Relaxed structures from a DFT study of these cases:
- rutile TiO2 with 2 Er for Ti and 1 O vacancy in 8 formula units; lowest arrangement found, stress-free
- anatase TiO2 with 2 Er for Ti and 1 O vacancy in 8 formula units; lowest arrangement found, stress-free
- α-PbO2-type TiO2 with 2 Er for Ti and 1 O vacancy in 8 formula units; lowest arrangement found, stress-free
- brookite TiO2 with 2 Er for Ti and 1 O vacancy in 8 formula units; lowest arrangement found, stress-free

They can include metastable forms, forms that only their symmetry keeps from distorting, and reference structures, such as a clean host or a free molecule. Many lattices were held, and may come from another functional. Learned potentials proposed many of the starting structures, and made any amorphous part.

A crystal, started in the rutile structure (Er2Ti6O15), relaxed in PBEsol with the lattice free:
{"group": "Imm2", "cell": {"a": 6.349, "b": 12.461, "c": 7.026}, "sites": [["Er", "4d", 0, 0.25, 0.9743], ["O", "2a", 0, 0, 0.3084], ["O", "2a", 0, 0, 0.6794], ["O", "2b", 0, 0.5, 0.3207], ["O", "4d", 0, 0.2449, 0.6603], ["O", "4d", 0, 0.2484, 0.3021], ["O", "8e", 0.1993, 0.3915, 0.9934], ["O", "8e", 0.2123, 0.11, 0.0102], ["Ti", "2a", 0, 0, 0.0524], ["Ti", "2b", 0, 0.5, 0.0623], ["Ti", "4d", 0, 0.1163, 0.5139], ["Ti", "4d", 0, 0.3562, 0.4647]]}

A crystal, started in the rutile structure (Er2Ti6O15), relaxed in r2SCAN+rVV10 with the lattice free:
{"group": "Imm2", "cell": {"a": 6.348, "b": 12.508, "c": 6.996}, "sites": [["Er", "4d", 0, 0.25, 0.9756], ["O", "2a", 0, 0, 0.3074], ["O", "2a", 0, 0, 0.6818], ["O", "2b", 0, 0.5, 0.3188], ["O", "4d", 0, 0.244, 0.661], ["O", "4d", 0, 0.249, 0.303], ["O", "8e", 0.1995, 0.3915, 0.9917], ["O", "8e", 0.2127, 0.1101, 0.0112], ["Ti", "2a", 0, 0, 0.0503], ["Ti", "2b", 0, 0.5, 0.0596], ["Ti", "4d", 0, 0.1161, 0.5138], ["Ti", "4d", 0, 0.3566, 0.4661]]}

A crystal, started in the rutile structure (Er2Ti6O15), relaxed in LDA with the lattice free:
{"group": "Imm2", "cell": {"a": 6.306, "b": 12.374, "c": 6.923}, "sites": [["Er", "4d", 0, 0.25, 0.9757], ["O", "2a", 0, 0, 0.308], ["O", "2a", 0, 0, 0.6829], ["O", "2b", 0, 0.5, 0.3228], ["O", "4d", 0, 0.2452, 0.661], ["O", "4d", 0, 0.2466, 0.3023], ["O", "8e", 0.1994, 0.3917, 0.9936], ["O", "8e", 0.2124, 0.1101, 0.0091], ["Ti", "2a", 0, 0, 0.0478], ["Ti", "2b", 0, 0.5, 0.0621], ["Ti", "4d", 0, 0.1162, 0.5131], ["Ti", "4d", 0, 0.3559, 0.465]]}

A crystal, started in the columbite structure (2 Er, 15 O and 6 Ti atoms), relaxed in PBEsol with the lattice free:
23
Lattice="0.1731 -0.1018 5.0682 4.6956 5.3712 0.0455 -4.7057 5.3799 -0.2741" pbc="T T T"
O -1.365 4.971 0.304
O -1.702 7.697 0.373
O 3.59 4.884 0.481
Ti -2.519 3.696 0.978
Ti 0.054 6.142 1.119
Er -0.057 1.299 1.4
O 1.017 4.637 1.65
Ti 2.733 3.832 1.761
O -3.647 4.803 1.938
O 1.184 7.358 1.888
O -1.338 2.977 2.319
O -1.062 5.874 2.741
O 1.383 2.507 2.859
O 3.344 5.685 2.947
O -1.018 8.582 2.963
Ti 2.275 7.088 3.601
Er -0.066 4.082 3.651
Ti -2.05 7.031 3.706
Ti 0.149 9.941 3.725
O -3.553 6.059 4.333
O 1.037 5.968 4.462
O 1.303 8.683 4.463
O -1.137 2.29 4.844

A crystal, started in the columbite structure (2 Er, 15 O and 6 Ti atoms), loosely relaxed in r2SCAN+rVV10 with the lattice free:
23
Lattice="0.1575 -0.0989 5.0697 4.6996 5.3732 0.0341 -4.6793 5.3558 -0.2579" pbc="T T T"
O -1.361 4.954 0.284
O -1.578 7.637 0.412
O 3.579 4.887 0.465
Ti -2.497 3.69 0.989
Ti 0.013 6.197 1.097
Er -0.053 1.302 1.408
O 1.009 4.621 1.616
Ti 2.725 3.861 1.758
O 1.187 7.341 1.888
O -3.632 4.78 1.961
O -1.34 2.973 2.339
O -1.06 5.854 2.734
O 1.393 2.493 2.854
O 3.33 5.67 2.927
O -1.004 8.561 2.99
Ti 2.267 7.082 3.606
Er -0.042 4.073 3.652
Ti -2.018 6.997 3.734
Ti 0.155 9.924 3.731
O -3.531 6.044 4.364
O 1.031 5.968 4.458
O 1.304 8.667 4.467
O -1.147 2.272 4.859

A crystal, started in the columbite structure (2 Er, 15 O and 6 Ti atoms), loosely relaxed in LDA with the lattice free:
23
Lattice="0.1421 -0.0859 5.0094 4.6598 5.2913 0.0327 -4.6442 5.2778 -0.2293" pbc="T T T"
O -1.372 4.91 0.259
O 3.537 4.812 0.451
O -1.507 7.509 0.451
Ti -2.479 3.643 0.99
Ti -0.05 6.171 1.079
Er -0.063 1.285 1.398
O 0.986 4.562 1.606
Ti 2.676 3.84 1.775
O 1.172 7.249 1.894
O -3.619 4.717 1.956
O -1.323 2.927 2.317
O -1.061 5.742 2.7
O 1.398 2.45 2.803
O 3.273 5.555 2.88
O -1.001 8.409 3.007
Er -0.028 4.011 3.624
Ti 2.223 6.994 3.573
Ti -1.987 6.872 3.73
Ti 0.124 9.79 3.711
O -3.531 5.982 4.337
O 1.004 5.887 4.417
O 1.28 8.536 4.433
O -1.138 2.26 4.806

A crystal, started in the brookite structure (Er2Ti6O15), relaxed in PBEsol with the lattice free:
{"group": "P-1", "cell": {"a": 5.06, "b": 5.229, "c": 10.149, "alpha": 94.73, "beta": 93.21, "gamma": 95.62}, "sites": [["Er", "2i", 0.1608, 0.923, 0.8614], ["O", "1g", 0, 0.5, 0.5], ["O", "2i", 0.0604, 0.929, 0.3234], ["O", "2i", 0.0696, 0.4618, 0.2294], ["O", "2i", 0.2369, 0.1176, 0.0635], ["O", "2i", 0.2993, 0.6078, 0.9712], ["O", "2i", 0.3966, 0.1968, 0.5291], ["O", "2i", 0.412, 0.7059, 0.7144], ["O", "2i", 0.4297, 0.2282, 0.7733], ["Ti", "2i", 0.1545, 0.3965, 0.6503], ["Ti", "2i", 0.3646, 0.4546, 0.1203], ["Ti", "2i", 0.4132, 0.0083, 0.3608]]}

A crystal, started in the brookite structure (Er2Ti6O15), loosely relaxed in r2SCAN+rVV10 with the lattice free:
{"group": "P-1", "cell": {"a": 5.051, "b": 5.222, "c": 10.171, "alpha": 94.86, "beta": 93.11, "gamma": 95.59}, "sites": [["Er", "2i", 0.1629, 0.9237, 0.8625], ["O", "1g", 0, 0.5, 0.5], ["O", "2i", 0.057, 0.9338, 0.3261], ["O", "2i", 0.0683, 0.465, 0.2296], ["O", "2i", 0.239, 0.1168, 0.0652], ["O", "2i", 0.2975, 0.6056, 0.9712], ["O", "2i", 0.4036, 0.201, 0.5297], ["O", "2i", 0.4136, 0.7046, 0.7143], ["O", "2i", 0.4314, 0.227, 0.7735], ["Ti", "2i", 0.1561, 0.3959, 0.6492], ["Ti", "2i", 0.3638, 0.4568, 0.121], ["Ti", "2i", 0.4109, 0.0098, 0.3612]]}

A crystal, started in the brookite structure (Er2Ti6O15), loosely relaxed in LDA with the lattice free:
{"group": "P-1", "cell": {"a": 5.007, "b": 5.176, "c": 10.069, "alpha": 94.8, "beta": 93.25, "gamma": 95.54}, "sites": [["Er", "2i", 0.1622, 0.9233, 0.8618], ["O", "1g", 0, 0.5, 0.5], ["O", "2i", 0.0565, 0.9311, 0.3239], ["O", "2i", 0.0688, 0.4621, 0.2294], ["O", "2i", 0.239, 0.1142, 0.0648], ["O", "2i", 0.2975, 0.6054, 0.9703], ["O", "2i", 0.3992, 0.1992, 0.5291], ["O", "2i", 0.4136, 0.7045, 0.7147], ["O", "2i", 0.4325, 0.2272, 0.7734], ["Ti", "2i", 0.1575, 0.3961, 0.6499], ["Ti", "2i", 0.3644, 0.4546, 0.1208], ["Ti", "2i", 0.411, 0.0088, 0.3604]]}
